Relaxed structures from a DFT study of ZnEt2 adsorbed on Ge(100)-(2×1), with one OH and one H on each dimer, and every OH on the same side of the row

They can include metastable forms and reference structures, such as a clean host or a free molecule. Learned potentials proposed many of the starting structures, and made any amorphous part.

A slab (C4Ge56H34O4Zn), relaxed in r2SCAN+rVV10 with the first 32 atoms held:
99
Lattice="11.3135 0 0 0 11.3135 0 0 0 35" pbc="T T F"
H 3.679 0.85 5.012
H 9.329 0.845 5
H 4.81 1.982 5.005
H 10.466 1.981 5.005
H 0.845 3.673 5
H 6.507 3.678 5.011
H 1.98 4.81 5.005
H 7.639 4.811 5.005
H 3.673 6.502 5
H 9.335 6.507 5.012
H 4.809 7.638 5.005
H 10.467 7.639 5.005
H 0.85 9.335 5.012
H 6.502 9.33 5
H 1.982 10.467 5.005
H 7.637 10.466 5.005
Ge 2.828 0 5.94
Ge 8.485 0 5.94
Ge 0 2.828 5.94
Ge 5.657 2.828 5.94
Ge 2.828 5.657 5.94
Ge 8.485 5.657 5.94
Ge 0 8.485 5.94
Ge 5.657 8.485 5.94
Ge 1.414 1.414 7.354
Ge 7.071 1.414 7.354
Ge 4.243 4.243 7.354
Ge 9.899 4.243 7.354
Ge 1.414 7.071 7.354
Ge 7.071 7.071 7.354
Ge 4.243 9.899 7.354
Ge 9.899 9.899 7.354
Ge 11.296 0.021 8.761
Ge 2.804 2.85 8.759
Ge 8.516 2.817 8.759
Ge 0.007 5.632 8.762
Ge 5.635 5.683 8.76
Ge 2.855 8.476 8.76
Ge 8.464 8.502 8.762
Ge 5.671 11.28 8.758
Ge 4.226 1.396 10.082
Ge 7.088 4.262 10.085
Ge 9.885 7.061 10.104
Ge 1.429 9.914 10.097
Ge 9.91 1.423 10.249
Ge 1.403 4.238 10.248
Ge 4.246 7.082 10.251
Ge 7.062 9.885 10.251
Ge 5.697 2.788 11.391
Ge 0.044 8.45 11.427
Ge 2.808 0.028 11.506
Ge 8.453 5.682 11.513
Ge 0.001 2.833 11.734
Ge 2.819 5.665 11.678
Ge 5.649 8.485 11.74
Ge 8.49 11.308 11.67
Ge 4.329 4.139 12.867
Ge 9.994 9.808 12.902
Ge 7.016 1.473 12.982
Ge 9.82 4.329 13.02
Ge 1.356 7.135 13.034
Ge 4.158 9.982 13.026
Ge 1.464 1.361 13.11
Ge 7.109 7.018 13.127
Ge 3.45 2.316 14.235
Ge 6.149 5.024 14.223
Ge 5.175 0.513 14.263
Ge 7.98 3.314 14.265
Ge 10.793 6.179 14.287
Ge 9.069 8.008 14.255
Ge 2.306 9.012 14.29
Ge 0.477 10.743 14.27
H 5.551 0.194 15.714
H 8.309 2.944 15.718
H 11.136 5.8 15.733
H 2.713 8.641 15.728
H 5.938 8.559 15.672
O 3.421 2.924 15.944
O 5.445 5.198 15.903
O 8.91 8.76 15.882
O 11.203 11.122 15.916
H 4.85 4.436 16.048
H 2.651 3.474 16.143
H 2.273 5.649 16.092
H 10.493 10.507 16.155
H 8.053 8.567 16.29
C 5.811 8.199 16.705
Zn 4.31 6.949 16.754
H 6.675 7.553 16.928
C 2.642 5.986 17.075
H 1.208 7.626 17.267
H 4.852 9.986 17.506
H 2.906 5.077 17.633
H 6.606 10.047 17.615
C 5.742 9.376 17.681
C 1.537 6.74 17.817
H 0.646 6.126 17.991
H 5.686 9.028 18.715
H 1.88 7.087 18.794

A slab (C4Ge56H34O4Zn), relaxed in r2SCAN+rVV10 with the first 32 atoms held:
99
Lattice="11.3135 0 0 0 11.3135 0 0 0 35" pbc="T T F"
H 3.679 0.85 5.012
H 9.329 0.845 5
H 4.81 1.982 5.005
H 10.466 1.981 5.005
H 0.845 3.673 5
H 6.507 3.678 5.011
H 1.98 4.81 5.005
H 7.639 4.811 5.005
H 3.673 6.502 5
H 9.335 6.507 5.012
H 4.809 7.638 5.005
H 10.467 7.639 5.005
H 0.85 9.335 5.012
H 6.502 9.33 5
H 1.982 10.467 5.005
H 7.637 10.466 5.005
Ge 2.828 0 5.94
Ge 8.485 0 5.94
Ge 0 2.828 5.94
Ge 5.657 2.828 5.94
Ge 2.828 5.657 5.94
Ge 8.485 5.657 5.94
Ge 0 8.485 5.94
Ge 5.657 8.485 5.94
Ge 1.414 1.414 7.354
Ge 7.071 1.414 7.354
Ge 4.243 4.243 7.354
Ge 9.899 4.243 7.354
Ge 1.414 7.071 7.354
Ge 7.071 7.071 7.354
Ge 4.243 9.899 7.354
Ge 9.899 9.899 7.354
Ge 11.293 0.024 8.76
Ge 2.808 2.846 8.763
Ge 8.514 2.816 8.759
Ge 0.015 5.624 8.758
Ge 5.638 5.679 8.761
Ge 2.858 8.474 8.758
Ge 8.46 8.507 8.76
Ge 5.662 11.29 8.763
Ge 4.227 1.404 10.108
Ge 7.085 4.254 10.092
Ge 9.887 7.055 10.08
Ge 1.435 9.921 10.087
Ge 4.25 7.08 10.248
Ge 7.054 9.894 10.249
Ge 9.904 1.422 10.25
Ge 1.408 4.231 10.252
Ge 5.702 2.793 11.429
Ge 0.046 8.444 11.392
Ge 2.797 0.026 11.522
Ge 8.469 5.68 11.494
Ge 8.473 0.005 11.677
Ge 11.31 2.825 11.735
Ge 2.834 5.655 11.678
Ge 5.646 8.492 11.735
Ge 4.34 4.151 12.908
Ge 9.993 9.799 12.86
Ge 7.013 1.473 13.033
Ge 9.817 4.32 13.012
Ge 1.359 7.135 12.993
Ge 4.157 9.986 13.038
Ge 1.454 1.365 13.132
Ge 7.118 7.013 13.087
Ge 9.095 7.98 14.199
Ge 0.468 10.705 14.243
Ge 5.145 0.52 14.299
Ge 3.422 2.349 14.262
Ge 7.972 3.349 14.28
Ge 6.149 5.084 14.261
Ge 10.82 6.165 14.253
Ge 2.304 8.986 14.287
H 5.501 0.154 15.745
H 0.32 2.964 15.702
H 8.391 2.985 15.717
H 11.187 5.844 15.708
H 2.642 8.604 15.735
O 8.97 8.782 15.823
O 3.281 3.106 15.888
O 5.599 5.485 15.918
O 11.027 10.935 15.89
H 10.362 10.23 16.014
H 4.897 4.872 16.181
H 7.929 0.09 16.274
H 2.421 2.923 16.299
H 8.552 8.244 16.503
C 0.22 2.598 16.736
Zn 9.979 1.418 16.835
H 1.06 1.909 16.915
C 8.299 0.508 17.22
H 6.882 2.175 17.292
H 1.129 4.408 17.622
H 10.685 4.407 17.607
C 0.247 3.765 17.727
H 8.546 10.946 17.835
C 7.201 1.325 17.903
H 6.304 0.73 18.107
H 0.235 3.406 18.758
H 7.536 1.735 18.858

A slab (C4Ge56H34O4Zn), relaxed in r2SCAN+rVV10 with the first 32 atoms held:
99
Lattice="11.3135 0 0 0 11.3135 0 0 0 35" pbc="T T F"
H 3.679 0.85 5.012
H 9.329 0.845 5
H 4.81 1.982 5.005
H 10.466 1.981 5.005
H 0.845 3.673 5
H 6.507 3.678 5.011
H 1.98 4.81 5.005
H 7.639 4.811 5.005
H 3.673 6.502 5
H 9.335 6.507 5.012
H 4.809 7.638 5.005
H 10.467 7.639 5.005
H 0.85 9.335 5.012
H 6.502 9.33 5
H 1.982 10.467 5.005
H 7.637 10.466 5.005
Ge 2.828 0 5.94
Ge 8.485 0 5.94
Ge 0 2.828 5.94
Ge 5.657 2.828 5.94
Ge 2.828 5.657 5.94
Ge 8.485 5.657 5.94
Ge 0 8.485 5.94
Ge 5.657 8.485 5.94
Ge 1.414 1.414 7.354
Ge 7.071 1.414 7.354
Ge 4.243 4.243 7.354
Ge 9.899 4.243 7.354
Ge 1.414 7.071 7.354
Ge 7.071 7.071 7.354
Ge 4.243 9.899 7.354
Ge 9.899 9.899 7.354
Ge 11.293 0.024 8.761
Ge 2.805 2.848 8.759
Ge 8.514 2.817 8.759
Ge 0.007 5.632 8.761
Ge 5.638 5.68 8.761
Ge 2.856 8.474 8.759
Ge 8.462 8.503 8.762
Ge 5.671 11.282 8.758
Ge 4.229 1.397 10.085
Ge 7.091 4.261 10.091
Ge 9.883 7.061 10.101
Ge 1.428 9.915 10.09
Ge 9.904 1.422 10.25
Ge 1.4 4.235 10.246
Ge 4.252 7.083 10.248
Ge 7.061 9.887 10.252
Ge 5.699 2.787 11.4
Ge 0.036 8.458 11.419
Ge 2.81 0.022 11.501
Ge 8.459 5.682 11.518
Ge 11.309 2.83 11.732
Ge 2.821 5.664 11.666
Ge 5.654 8.485 11.741
Ge 8.483 11.31 11.678
Ge 4.331 4.147 12.866
Ge 9.996 9.816 12.909
Ge 7.008 1.471 13.001
Ge 9.822 4.325 13.03
Ge 1.357 7.137 13.004
Ge 4.155 9.979 13.026
Ge 1.464 1.357 13.093
Ge 7.124 7.024 13.127
Ge 3.428 2.34 14.218
Ge 6.138 5.049 14.229
Ge 5.154 0.512 14.278
Ge 7.97 3.324 14.271
Ge 10.823 6.171 14.279
Ge 9.101 8.001 14.255
Ge 2.305 8.994 14.283
Ge 0.493 10.74 14.263
H 5.523 0.164 15.728
H 8.305 2.955 15.728
H 11.213 5.819 15.721
H 2.668 8.61 15.725
O 3.243 3.192 15.809
O 5.465 5.249 15.914
O 8.945 8.78 15.872
O 11.236 11.128 15.915
H 4.685 4.667 15.991
H 10.531 10.51 16.16
H 8.403 6.011 16.26
H 8.664 8.13 16.533
H 3.11 2.604 16.561
H 5.69 2.388 17.06
C 8.143 5.998 17.332
Zn 6.918 4.494 17.55
H 7.532 6.895 17.513
C 5.931 2.882 18.011
H 10.01 5.107 18.02
H 10.069 6.863 17.984
C 9.413 6.007 18.185
H 3.995 3.869 18.327
H 6.571 2.178 18.551
C 4.645 3.131 18.808
H 4.054 2.218 18.948
H 9.17 6.035 19.25
H 4.862 3.517 19.806

A slab (C4Ge56H34O4Zn), relaxed in r2SCAN+rVV10 with the first 32 atoms held:
99
Lattice="11.3135 0 0 0 11.3135 0 0 0 35" pbc="T T F"
H 3.679 0.85 5.012
H 9.329 0.845 5
H 4.81 1.982 5.005
H 10.466 1.981 5.005
H 0.845 3.673 5
H 6.507 3.678 5.011
H 1.98 4.81 5.005
H 7.639 4.811 5.005
H 3.673 6.502 5
H 9.335 6.507 5.012
H 4.809 7.638 5.005
H 10.467 7.639 5.005
H 0.85 9.335 5.012
H 6.502 9.33 5
H 1.982 10.467 5.005
H 7.637 10.466 5.005
Ge 2.828 0 5.94
Ge 8.485 0 5.94
Ge 0 2.828 5.94
Ge 5.657 2.828 5.94
Ge 2.828 5.657 5.94
Ge 8.485 5.657 5.94
Ge 0 8.485 5.94
Ge 5.657 8.485 5.94
Ge 1.414 1.414 7.354
Ge 7.071 1.414 7.354
Ge 4.243 4.243 7.354
Ge 9.899 4.243 7.354
Ge 1.414 7.071 7.354
Ge 7.071 7.071 7.354
Ge 4.243 9.899 7.354
Ge 9.899 9.899 7.354
Ge 11.291 0.018 8.762
Ge 8.498 2.798 8.759
Ge 2.807 2.853 8.759
Ge 0.028 5.647 8.76
Ge 5.634 5.677 8.761
Ge 2.836 8.459 8.762
Ge 8.467 8.506 8.761
Ge 5.686 11.3 8.758
Ge 4.257 1.43 10.083
Ge 7.059 4.228 10.088
Ge 9.918 7.089 10.096
Ge 1.396 9.886 10.101
Ge 1.42 4.253 10.249
Ge 4.229 7.062 10.248
Ge 7.081 9.906 10.248
Ge 9.889 1.403 10.251
Ge 8.53 5.615 11.41
Ge 2.87 11.282 11.41
Ge 5.632 2.852 11.495
Ge 11.285 8.512 11.524
Ge 11.312 2.828 11.675
Ge 2.824 5.66 11.736
Ge 5.651 8.488 11.672
Ge 8.482 11.309 11.736
Ge 1.518 1.333 12.889
Ge 7.161 6.972 12.88
Ge 6.978 1.489 13.007
Ge 9.841 4.297 13.012
Ge 1.335 7.153 13.036
Ge 4.184 9.964 13.004
Ge 4.293 4.185 13.098
Ge 9.95 9.858 13.136
Ge 6.261 5.159 14.231
Ge 8.972 7.876 14.241
Ge 0.621 10.844 14.247
Ge 5.134 0.51 14.277
Ge 3.318 2.251 14.259
Ge 7.983 3.318 14.269
Ge 10.799 6.155 14.286
Ge 2.333 9.005 14.281
H 5.505 0.127 15.718
H 8.35 2.916 15.703
H 11.129 5.804 15.748
H 2.72 8.657 15.725
O 0.497 0.353 15.846
O 6.072 6.002 15.829
O 2.729 2.62 15.907
O 8.299 8.063 15.93
H 7.514 7.489 16.01
H 2.017 1.998 16.128
H 11.108 8.924 16.322
H 0.206 11.038 16.526
H 5.993 5.397 16.575
H 8.472 5.106 16.742
C 10.894 9.031 17.397
H 10.377 9.996 17.52
C 8.572 4.985 17.826
Zn 9.522 7.709 17.815
H 1.596 9.764 17.929
H 9.565 4.561 17.998
H 7.845 4.22 18.129
H 1.384 8.028 18.088
C 0.876 8.987 18.21
H 7.346 6.654 18.471
C 8.387 6.317 18.56
H 0.677 9.107 19.277
H 8.566 6.182 19.63

A slab (C4Ge56H34O4Zn), relaxed in r2SCAN+rVV10 with the first 32 atoms held:
99
Lattice="11.3135 0 0 0 11.3135 0 0 0 35" pbc="T T F"
H 3.679 0.85 5.012
H 9.329 0.845 5
H 4.81 1.982 5.005
H 10.466 1.981 5.005
H 0.845 3.673 5
H 6.507 3.678 5.011
H 1.98 4.81 5.005
H 7.639 4.811 5.005
H 3.673 6.502 5
H 9.335 6.507 5.012
H 4.809 7.638 5.005
H 10.467 7.639 5.005
H 0.85 9.335 5.012
H 6.502 9.33 5
H 1.982 10.467 5.005
H 7.637 10.466 5.005
Ge 2.828 0 5.94
Ge 8.485 0 5.94
Ge 0 2.828 5.94
Ge 5.657 2.828 5.94
Ge 2.828 5.657 5.94
Ge 8.485 5.657 5.94
Ge 0 8.485 5.94
Ge 5.657 8.485 5.94
Ge 1.414 1.414 7.354
Ge 7.071 1.414 7.354
Ge 4.243 4.243 7.354
Ge 9.899 4.243 7.354
Ge 1.414 7.071 7.354
Ge 7.071 7.071 7.354
Ge 4.243 9.899 7.354
Ge 9.899 9.899 7.354
Ge 11.288 0.025 8.756
Ge 2.808 2.849 8.757
Ge 8.489 2.82 8.762
Ge 0.019 5.646 8.768
Ge 5.64 5.675 8.764
Ge 2.856 8.449 8.754
Ge 8.466 8.503 8.761
Ge 5.687 11.29 8.759
Ge 4.269 1.432 10.076
Ge 7.058 4.244 10.118
Ge 9.895 7.079 10.11
Ge 1.412 9.885 10.061
Ge 9.883 1.421 10.237
Ge 1.428 4.255 10.248
Ge 4.24 7.055 10.258
Ge 7.074 9.887 10.256
Ge 2.87 11.277 11.384
Ge 5.604 2.872 11.499
Ge 8.489 5.654 11.484
Ge 0.005 8.505 11.467
Ge 8.472 0.014 11.702
Ge 11.299 2.847 11.671
Ge 2.836 5.648 11.739
Ge 5.671 8.453 11.714
Ge 1.506 1.325 12.858
Ge 6.974 1.504 12.984
Ge 9.828 4.305 13.033
Ge 1.333 7.139 13.004
Ge 9.964 9.858 13.02
Ge 4.182 9.961 12.983
Ge 4.302 4.221 13.139
Ge 7.128 6.957 13.057
Ge 3.32 2.246 14.19
Ge 9.039 7.949 14.247
Ge 2.319 9.001 14.239
Ge 0.597 10.823 14.19
Ge 5.131 0.507 14.255
Ge 7.963 3.323 14.275
Ge 10.803 6.181 14.278
Ge 6.209 5.106 14.399
O 2.834 5.287 15.245
H 2.877 6.235 15.401
H 5.48 0.136 15.71
H 8.369 2.856 15.682
H 11.172 5.862 15.739
H 2.68 8.661 15.703
O 0.452 0.29 15.832
O 2.582 2.522 15.862
O 8.766 8.396 15.98
H 1.949 1.806 16.052
H 8.078 9.066 16.057
C 5.842 5.546 16.293
H 5.31 6.5 16.29
H 0.11 11.002 16.502
Zn 1.88 4.419 16.551
H 5.132 4.79 16.634
H 7.809 6.339 16.806
H 10.83 2.518 17.018
H 10.116 4.123 17.008
H 7.594 4.627 17.193
C 7.092 5.595 17.16
C 10.697 3.425 17.616
C 0.721 4.035 18.047
H 6.832 5.862 18.189
H 10.072 3.158 18.476
H 0.549 4.94 18.636
H 1.259 3.34 18.7
